Relaxed structures: Pm-3m Fe4N(100) on P63/mcm Nb5N6(10-10)

4 cells of Fe4N(100) on 1 of Nb5N6(10-10), with [011] along [1-210]; the film is strained by −3.0% and −3.1% in the plane and +3.3% along its normal. The learned potential PET-MAD placed the film on the substrate, for up to three pairs of terminations. DFT then relaxed up to 6 Å on each side of the interface, with the rest of the substrate held and the rest of the film rigid, and the same atoms of each slab alone.

The interface (64 Fe, 52 N and 30 Nb atoms), relaxed in r2SCAN+rVV10:
146
Lattice="5.1997 0 0 0 10.3869 0 0 0 40.96" pbc="T T F"
N 0.76 1.29 6.672
Nb 4.505 2.599 6.691
N 0.76 3.904 6.673
N 4.444 6.483 6.677
Nb 0.694 7.793 6.695
N 4.44 9.1 6.677
Nb 5.198 0.007 7.921
Nb 0.002 5.193 7.921
Nb 1.766 2.598 8.04
Nb 3.435 7.793 8.04
N 3.504 1.284 8.067
N 3.503 3.911 8.067
N 1.696 6.478 8.071
N 1.696 9.105 8.07
N 0.927 1.284 9.53
N 0.924 3.911 9.53
N 4.273 6.478 9.53
N 4.274 9.103 9.531
Nb 2.6 0 9.617
Nb 4.384 2.596 9.613
Nb 2.604 5.19 9.614
Nb 0.816 7.791 9.613
N 3.448 1.268 11.067
Nb 1.713 2.598 11.084
N 3.452 3.927 11.067
N 1.754 6.463 11.066
Nb 3.488 7.791 11.086
N 1.747 9.121 11.067
Nb 4.356 2.597 12.532
Nb 0.843 7.79 12.532
Nb 2.6 0 12.572
N 0.885 1.266 12.603
N 0.885 3.927 12.603
Nb 2.6 5.193 12.572
N 4.315 6.46 12.603
N 4.315 9.12 12.603
N 3.491 1.259 14.039
N 3.492 3.932 14.038
N 1.708 6.455 14.039
N 1.708 9.128 14.04
Nb 0 -0.001 14.126
Nb 1.764 2.596 14.111
Nb 0.001 5.193 14.11
Nb 3.436 7.791 14.113
N 0.861 1.269 15.578
Nb 4.305 2.592 15.562
N 0.86 3.919 15.566
N 4.342 6.468 15.567
Nb 0.896 7.793 15.565
N 4.34 9.116 15.579
Nb 1.79 2.59 17.047
N 3.491 1.275 17.124
N 3.496 3.907 17.096
Nb 0.005 5.195 17.061
N 1.708 6.479 17.099
Nb 3.411 7.795 17.051
N 1.707 9.107 17.128
Nb 5.199 10.385 17.084
N 0.895 3.955 18.529
Nb 2.608 5.196 18.549
N 4.313 6.43 18.537
Nb 2.601 0.001 18.585
N 0.886 1.229 18.577
Nb 4.469 2.612 18.569
Nb 0.732 7.772 18.579
N 4.312 9.154 18.582
Fe 1.094 1.261 20.508
Fe 1.068 3.92 20.506
Fe 4.136 6.449 20.526
Fe 4.077 9.113 20.514
Fe 3.595 3.971 20.71
Fe 1.616 6.406 20.714
Fe 3.662 1.289 20.765
Fe 1.527 9.101 20.817
N 1.256 1.299 22.536
Fe 5.02 2.465 22.528
Fe 0.05 7.789 22.532
N 3.927 9.086 22.542
Fe 2.639 0.054 22.598
Fe 2.388 2.722 22.615
Fe 0.073 5.096 22.594
Fe 2.689 7.76 22.631
Fe 0.03 10.347 22.616
N 3.863 3.877 22.651
Fe 2.649 5.23 22.658
N 1.325 6.485 22.654
Fe 1.241 1.324 24.541
Fe 1.348 9.106 24.549
Fe 3.938 9.092 24.544
Fe 3.835 1.301 24.559
Fe 1.26 3.919 24.582
Fe 3.883 3.885 24.574
Fe 1.302 6.513 24.575
Fe 3.937 6.49 24.558
Fe 2.591 0.018 26.524
Fe 5.191 0.018 26.524
N 1.291 1.317 26.524
Fe 2.591 2.615 26.524
Fe 5.191 2.615 26.524
N 3.891 3.913 26.524
Fe 2.591 5.212 26.524
Fe 5.191 5.212 26.524
N 1.291 6.51 26.524
Fe 2.591 7.808 26.524
Fe 5.191 7.808 26.524
N 3.891 9.107 26.524
Fe 1.291 1.317 28.482
Fe 3.891 1.317 28.482
Fe 1.291 3.913 28.482
Fe 3.891 3.913 28.482
Fe 1.291 6.51 28.482
Fe 3.891 6.51 28.482
Fe 1.291 9.107 28.482
Fe 3.891 9.107 28.482
Fe 2.591 0.018 30.439
Fe 5.191 0.018 30.439
N 1.291 1.317 30.439
Fe 2.591 2.615 30.439
Fe 5.191 2.615 30.439
N 3.891 3.913 30.439
Fe 2.591 5.212 30.439
Fe 5.191 5.212 30.439
N 1.291 6.51 30.439
Fe 2.591 7.808 30.439
Fe 5.191 7.808 30.439
N 3.891 9.107 30.439
Fe 1.291 1.317 32.397
Fe 3.891 1.317 32.397
Fe 1.291 3.913 32.397
Fe 3.891 3.913 32.397
Fe 1.291 6.51 32.397
Fe 3.891 6.51 32.397
Fe 1.291 9.107 32.397
Fe 3.891 9.107 32.397
Fe 2.591 0.018 34.355
Fe 5.191 0.018 34.355
N 1.291 1.317 34.355
Fe 2.591 2.615 34.355
Fe 5.191 2.615 34.355
N 3.891 3.913 34.355
Fe 2.591 5.212 34.355
Fe 5.191 5.212 34.355
N 1.291 6.51 34.355
Fe 2.591 7.808 34.355
Fe 5.191 7.808 34.355
N 3.891 9.107 34.355

The strained slab of Pm-3m Fe4N(100) alone (64 Fe and 16 N atoms), relaxed in r2SCAN+rVV10:
80
Lattice="5.1997 0 0 0 10.3869 0 0 0 26.88" pbc="T T F"
Fe 1.266 1.259 6.448
Fe 3.866 3.856 6.448
Fe 1.266 6.452 6.448
Fe 3.866 9.049 6.448
Fe 3.882 1.275 6.712
Fe 1.282 3.871 6.712
Fe 3.882 6.468 6.712
Fe 1.282 9.065 6.712
Fe 2.591 2.583 8.498
Fe 5.19 2.582 8.498
Fe 2.59 5.178 8.498
Fe 5.191 5.18 8.498
Fe 2.591 7.777 8.498
Fe 5.19 7.775 8.498
Fe 2.59 10.372 8.499
Fe 5.191 10.373 8.498
N 1.292 1.285 8.569
N 3.892 3.882 8.569
N 1.292 6.479 8.569
N 3.892 9.075 8.569
Fe 1.302 1.296 10.497
Fe 3.901 1.296 10.495
Fe 1.302 3.892 10.495
Fe 3.901 3.892 10.497
Fe 1.302 6.489 10.497
Fe 3.901 6.489 10.495
Fe 1.302 9.086 10.495
Fe 3.901 9.085 10.497
Fe 0.005 0.001 12.461
Fe 2.605 0.001 12.461
N 1.305 1.299 12.461
Fe 0.005 2.598 12.461
Fe 2.605 2.598 12.461
N 3.905 3.896 12.461
Fe 0.005 5.194 12.461
Fe 2.605 5.194 12.461
N 1.305 6.493 12.461
Fe 0.005 7.791 12.461
Fe 2.605 7.791 12.461
N 3.905 9.089 12.461
Fe 1.305 1.299 14.419
Fe 3.905 1.299 14.419
Fe 1.305 3.896 14.419
Fe 3.905 3.896 14.419
Fe 1.305 6.493 14.419
Fe 3.905 6.493 14.419
Fe 1.305 9.089 14.419
Fe 3.905 9.089 14.419
Fe 0.005 0.001 16.377
Fe 2.605 0.001 16.377
N 1.305 1.299 16.377
Fe 0.005 2.598 16.377
Fe 2.605 2.598 16.377
N 3.905 3.896 16.377
Fe 0.005 5.194 16.377
Fe 2.605 5.194 16.377
N 1.305 6.493 16.377
Fe 0.005 7.791 16.377
Fe 2.605 7.791 16.377
N 3.905 9.089 16.377
Fe 1.305 1.299 18.335
Fe 3.905 1.299 18.335
Fe 1.305 3.896 18.335
Fe 3.905 3.896 18.335
Fe 1.305 6.493 18.335
Fe 3.905 6.493 18.335
Fe 1.305 9.089 18.335
Fe 3.905 9.089 18.335
Fe 0.005 0.001 20.293
Fe 2.605 0.001 20.293
N 1.305 1.299 20.293
Fe 0.005 2.598 20.293
Fe 2.605 2.598 20.293
N 3.905 3.896 20.293
Fe 0.005 5.194 20.293
Fe 2.605 5.194 20.293
N 1.305 6.493 20.293
Fe 0.005 7.791 20.293
Fe 2.605 7.791 20.293
N 3.905 9.089 20.293

The interface (64 Fe, 52 N and 30 Nb atoms), relaxed in r2SCAN+rVV10:
146
Lattice="5.1997 0 0 0 10.3869 0 0 0 40.96" pbc="T T F"
N 3.552 1.208 6.808
N 3.554 3.986 6.803
N 1.65 6.404 6.812
N 1.646 9.18 6.807
Nb 2.039 2.602 6.9
Nb 3.159 7.792 6.902
Nb 0 0.002 7.031
Nb 0.004 5.19 7.024
Nb 2.605 0.001 8.303
N 0.895 1.274 8.263
Nb 4.375 2.6 8.339
N 0.89 3.923 8.271
Nb 2.605 5.187 8.299
N 4.308 6.465 8.261
Nb 0.823 7.791 8.34
N 4.31 9.114 8.269
N 3.434 1.273 9.839
Nb 1.708 2.598 9.85
N 3.439 3.922 9.839
N 1.768 6.467 9.84
N 1.762 9.115 9.839
Nb 3.493 7.79 9.853
Nb 4.362 2.596 11.289
Nb 2.597 5.191 11.323
Nb 0.837 7.79 11.29
Nb 2.599 10.384 11.322
N 0.891 1.272 11.357
N 0.888 3.922 11.355
N 4.309 6.464 11.36
N 4.311 9.117 11.356
Nb 0 0 12.82
N 3.485 1.266 12.789
N 3.485 3.927 12.789
Nb 0 5.193 12.82
N 1.715 6.46 12.789
N 1.715 9.12 12.789
Nb 1.756 2.597 12.861
Nb 3.443 7.79 12.861
N 0.833 1.255 14.314
Nb 4.301 2.594 14.329
N 0.828 3.936 14.315
N 4.366 6.448 14.313
Nb 0.898 7.788 14.328
N 4.371 9.132 14.314
Nb 1.783 2.597 15.758
Nb 3.415 7.791 15.752
Nb 0.009 0 15.873
N 3.518 1.278 15.88
N 3.514 3.915 15.884
Nb 5.184 5.191 15.87
N 1.677 6.47 15.878
N 1.684 9.111 15.882
N 0.891 1.25 17.267
N 0.891 3.947 17.265
N 4.304 6.441 17.259
N 4.308 9.143 17.26
Nb 4.411 2.596 17.402
Nb 0.784 7.791 17.398
Nb 2.613 0.021 17.477
Nb 2.578 5.22 17.482
Nb 1.823 2.588 18.644
Nb 3.375 7.785 18.625
N 3.479 3.959 18.821
N 1.705 9.153 18.82
N 3.518 1.223 18.878
N 1.671 6.42 18.864
Fe 4.977 1.31 20.284
Fe 5.135 3.912 20.259
Fe 0.211 6.507 20.293
Fe 0.051 9.075 20.263
Fe 2.716 4.033 20.59
Fe 2.669 6.475 20.637
Fe 2.484 9.183 20.577
Fe 2.562 1.261 20.654
Fe 1 4.92 22.312
Fe 4.196 8.055 22.311
Fe 3.77 0.156 22.442
N 5.197 1.31 22.358
Fe 1.449 2.437 22.395
Fe 4.065 2.777 22.431
N 0.022 6.505 22.358
Fe 1.123 10.213 22.403
N 2.586 3.93 22.486
Fe 3.71 5.431 22.511
Fe 1.555 7.552 22.487
N 2.622 9.075 22.482
Fe 2.577 1.307 24.417
Fe 5.185 1.313 24.368
Fe 2.506 3.912 24.398
Fe 5.124 3.918 24.41
Fe 5.183 6.516 24.362
Fe 0.023 9.089 24.406
Fe 2.628 9.09 24.398
Fe 2.578 6.495 24.462
Fe 1.265 0.004 26.359
Fe 3.865 0.004 26.359
N 5.165 1.302 26.359
Fe 1.265 2.6 26.359
Fe 3.865 2.6 26.359
N 2.565 3.899 26.359
Fe 1.265 5.197 26.359
Fe 3.865 5.197 26.359
N 5.165 6.495 26.359
Fe 1.265 7.794 26.359
Fe 3.865 7.794 26.359
N 2.565 9.092 26.359
Fe 2.565 1.302 28.317
Fe 5.165 1.302 28.317
Fe 2.565 3.899 28.317
Fe 5.165 3.899 28.317
Fe 2.565 6.495 28.317
Fe 5.165 6.495 28.317
Fe 2.565 9.092 28.317
Fe 5.165 9.092 28.317
Fe 1.265 0.004 30.275
Fe 3.865 0.004 30.275
N 5.165 1.302 30.275
Fe 1.265 2.6 30.275
Fe 3.865 2.6 30.275
N 2.565 3.899 30.275
Fe 1.265 5.197 30.275
Fe 3.865 5.197 30.275
N 5.165 6.495 30.275
Fe 1.265 7.794 30.275
Fe 3.865 7.794 30.275
N 2.565 9.092 30.275
Fe 2.565 1.302 32.233
Fe 5.165 1.302 32.233
Fe 2.565 3.899 32.233
Fe 5.165 3.899 32.233
Fe 2.565 6.495 32.233
Fe 5.165 6.495 32.233
Fe 2.565 9.092 32.233
Fe 5.165 9.092 32.233
Fe 1.265 0.004 34.191
Fe 3.865 0.004 34.191
N 5.165 1.302 34.191
Fe 1.265 2.6 34.191
Fe 3.865 2.6 34.191
N 2.565 3.899 34.191
Fe 1.265 5.197 34.191
Fe 3.865 5.197 34.191
N 5.165 6.495 34.191
Fe 1.265 7.794 34.191
Fe 3.865 7.794 34.191
N 2.565 9.092 34.191

The interface (64 Fe, 52 N and 30 Nb atoms), relaxed in r2SCAN+rVV10:
146
Lattice="5.1997 0 0 0 10.3869 0 0 0 40.96" pbc="T T F"
N 0.76 1.29 6.623
Nb 4.505 2.599 6.642
N 0.76 3.904 6.623
N 4.444 6.483 6.627
Nb 0.694 7.793 6.646
N 4.44 9.1 6.627
Nb 5.198 0.007 7.872
Nb 0.002 5.193 7.872
N 3.504 1.284 8.018
Nb 1.766 2.598 7.99
N 3.503 3.911 8.018
N 1.696 6.478 8.022
Nb 3.435 7.793 7.991
N 1.696 9.105 8.021
N 0.927 1.284 9.481
N 0.924 3.911 9.481
N 4.273 6.478 9.48
N 4.274 9.103 9.482
Nb 2.6 0 9.568
Nb 4.384 2.596 9.563
Nb 2.604 5.19 9.565
Nb 0.816 7.791 9.564
N 3.448 1.268 11.018
Nb 1.713 2.598 11.035
N 3.452 3.927 11.018
N 1.754 6.463 11.016
Nb 3.488 7.791 11.036
N 1.747 9.121 11.018
Nb 2.6 0 12.523
Nb 4.356 2.597 12.482
Nb 2.6 5.193 12.523
Nb 0.843 7.79 12.482
N 0.885 1.266 12.554
N 0.885 3.927 12.554
N 4.315 6.46 12.554
N 4.315 9.12 12.554
N 3.494 1.261 13.996
N 3.494 3.933 13.996
N 1.705 6.454 13.996
N 1.705 9.126 13.997
Nb 0 0 14.061
Nb 1.768 2.597 14.059
Nb 0 5.194 14.061
Nb 3.431 7.79 14.059
N 0.849 1.264 15.516
Nb 4.313 2.597 15.528
N 0.849 3.929 15.516
N 4.349 6.457 15.516
Nb 0.886 7.79 15.528
N 4.349 9.123 15.516
Nb 1.792 2.596 16.968
Nb 3.406 7.79 16.968
Nb 5.199 0 17.067
N 3.494 1.284 17.088
N 3.494 3.909 17.088
Nb 5.199 5.193 17.067
N 1.704 6.477 17.088
N 1.704 9.103 17.088
Nb 2.599 0 18.485
N 0.937 1.264 18.455
N 0.937 3.929 18.455
Nb 2.598 5.194 18.485
N 4.261 6.457 18.455
N 4.261 9.123 18.455
Nb 4.509 2.597 18.567
Nb 0.688 7.79 18.566
Fe 1.181 1.386 20.543
N 2.645 2.597 20.457
Fe 1.18 3.806 20.544
Fe 4.017 6.58 20.544
N 2.553 7.79 20.46
Fe 4.017 9 20.544
Fe 3.741 1.152 20.731
Fe 3.74 4.042 20.731
Fe 1.457 6.344 20.73
Fe 1.456 9.235 20.731
N 5.199 0 20.767
N 5.199 5.193 20.766
Fe 2.599 -0.001 22.649
Fe 5.199 0 22.644
Fe 2.483 2.596 22.552
Fe 5.1 2.596 22.576
Fe 2.599 5.192 22.647
Fe 5.198 5.193 22.644
Fe 0.095 7.79 22.576
Fe 2.712 7.79 22.552
N 2.587 2.596 24.546
N 2.609 7.789 24.546
N 5.198 -0.001 24.585
Fe 1.267 1.323 24.574
Fe 3.861 1.28 24.564
Fe 1.259 3.861 24.574
Fe 3.853 3.921 24.564
N 5.198 5.193 24.585
Fe 1.343 6.464 24.564
Fe 3.937 6.524 24.574
Fe 1.335 9.106 24.564
Fe 3.929 9.062 24.574
Fe 2.598 2.596 26.531
Fe 5.198 2.596 26.531
Fe 2.598 5.192 26.531
Fe 5.198 5.192 26.531
Fe 2.598 7.789 26.531
Fe 5.198 7.789 26.531
Fe 2.598 10.386 26.531
Fe 5.198 10.386 26.531
Fe 1.298 1.297 28.489
Fe 3.898 1.297 28.489
N 2.598 2.596 28.489
Fe 1.298 3.894 28.489
Fe 3.898 3.894 28.489
N 5.198 5.192 28.489
Fe 1.298 6.491 28.489
Fe 3.898 6.491 28.489
N 2.598 7.789 28.489
Fe 1.298 9.088 28.489
Fe 3.898 9.088 28.489
N 5.198 10.386 28.489
Fe 2.598 2.596 30.447
Fe 5.198 2.596 30.447
Fe 2.598 5.192 30.447
Fe 5.198 5.192 30.447
Fe 2.598 7.789 30.447
Fe 5.198 7.789 30.447
Fe 2.598 10.386 30.447
Fe 5.198 10.386 30.447
Fe 1.298 1.297 32.404
Fe 3.898 1.297 32.404
N 2.598 2.596 32.404
Fe 1.298 3.894 32.404
Fe 3.898 3.894 32.404
N 5.198 5.192 32.404
Fe 1.298 6.491 32.404
Fe 3.898 6.491 32.404
N 2.598 7.789 32.404
Fe 1.298 9.088 32.404
Fe 3.898 9.088 32.404
N 5.198 10.386 32.404
Fe 2.598 2.596 34.362
Fe 5.198 2.596 34.362
Fe 2.598 5.192 34.362
Fe 5.198 5.192 34.362
Fe 2.598 7.789 34.362
Fe 5.198 7.789 34.362
Fe 2.598 10.386 34.362
Fe 5.198 10.386 34.362

The strained slab of Pm-3m Fe4N(100) alone (64 Fe and 16 N atoms), relaxed in r2SCAN+rVV10:
80
Lattice="5.1997 0 0 0 10.3869 0 0 0 26.88" pbc="T T F"
N 0 0 6.41
N 2.6 2.597 6.41
N 0 5.193 6.41
N 2.6 7.79 6.41
Fe 1.3 1.298 6.694
Fe 3.9 1.298 6.689
Fe 1.3 3.895 6.689
Fe 3.9 3.895 6.694
Fe 1.3 6.492 6.694
Fe 3.9 6.492 6.689
Fe 1.3 9.088 6.689
Fe 3.9 9.088 6.694
Fe 0.001 0 8.537
Fe 2.6 0 8.533
Fe 0.001 2.597 8.533
Fe 2.6 2.597 8.537
Fe 0.001 5.194 8.537
Fe 2.6 5.194 8.533
Fe 0.001 7.79 8.533
Fe 2.6 7.79 8.537
N 0 0 10.521
Fe 1.3 1.298 10.493
Fe 3.9 1.298 10.493
N 2.6 2.596 10.521
Fe 1.3 3.895 10.493
Fe 3.9 3.895 10.493
N 0 5.193 10.521
Fe 1.3 6.492 10.493
Fe 3.9 6.492 10.493
N 2.6 7.79 10.521
Fe 1.3 9.088 10.493
Fe 3.9 9.088 10.493
Fe 0 -0.001 12.461
Fe 2.6 -0.001 12.461
Fe 0 2.596 12.461
Fe 2.6 2.596 12.461
Fe 0 5.193 12.461
Fe 2.6 5.193 12.461
Fe 0 7.789 12.461
Fe 2.6 7.789 12.461
N 0 -0.001 14.419
Fe 1.3 1.298 14.419
Fe 3.9 1.298 14.419
N 2.6 2.596 14.419
Fe 1.3 3.894 14.419
Fe 3.9 3.894 14.419
N 0 5.193 14.419
Fe 1.3 6.491 14.419
Fe 3.9 6.491 14.419
N 2.6 7.789 14.419
Fe 1.3 9.088 14.419
Fe 3.9 9.088 14.419
Fe 0 -0.001 16.377
Fe 2.6 -0.001 16.377
Fe 0 2.596 16.377
Fe 2.6 2.596 16.377
Fe 0 5.193 16.377
Fe 2.6 5.193 16.377
Fe 0 7.789 16.377
Fe 2.6 7.789 16.377
N 0 -0.001 18.335
Fe 1.3 1.298 18.335
Fe 3.9 1.298 18.335
N 2.6 2.596 18.335
Fe 1.3 3.894 18.335
Fe 3.9 3.894 18.335
N 0 5.193 18.335
Fe 1.3 6.491 18.335
Fe 3.9 6.491 18.335
N 2.6 7.789 18.335
Fe 1.3 9.088 18.335
Fe 3.9 9.088 18.335
Fe 0 -0.001 20.293
Fe 2.6 -0.001 20.293
Fe 0 2.596 20.293
Fe 2.6 2.596 20.293
Fe 0 5.193 20.293
Fe 2.6 5.193 20.293
Fe 0 7.789 20.293
Fe 2.6 7.789 20.293
